Relaxed surfaces of RbTaCu2Te4 (Ama2)

Miller indices refer to the conventional cell with roughly a = 8.3 Å, b = 20.3 Å, c = 5.9 Å. A slab's termination, or an adsorbate's site, needn't be the most stable one. Unless it was free, the lattice is the bulk crystal's, which may come from another functional.

A (010) slab (8 Cu, 4 Rb, 4 Ta and 16 Te atoms), relaxed in r2SCAN+rVV10:
32
Lattice="5.95 0 0 0 8.1525 0 0 0 34.5982" pbc="T T F"
Te 4.432 6.114 7.912
Rb 4.525 2.038 8.594
Ta 5.93 6.114 10.042
Te 1.509 0.1 10.056
Te 1.509 3.976 10.056
Cu 2.981 6.114 10.051
Cu 0.047 0.004 12.193
Te 4.384 2.038 12.197
Cu 0.047 4.072 12.193
Te 4.399 6.114 12.217
Cu 2.955 2.038 14.346
Ta 5.937 2.038 14.341
Te 1.498 4.178 14.342
Te 1.498 8.05 14.342
Rb 4.489 6.114 15.974
Te 4.436 2.038 16.48
Te 1.461 6.114 18.118
Rb 1.514 2.038 18.625
Te 4.473 0.102 20.257
Te 4.473 3.974 20.257
Ta 2.962 6.114 20.258
Cu 5.93 6.114 20.253
Te 1.424 2.038 22.381
Cu 3.022 4.08 22.405
Te 1.409 6.114 22.401
Cu 3.022 8.149 22.405
Cu 0.006 2.038 24.547
Te 4.484 4.177 24.542
Te 4.484 8.052 24.542
Ta 2.955 2.038 24.557
Rb 1.55 6.114 26.005
Te 1.457 2.038 26.686
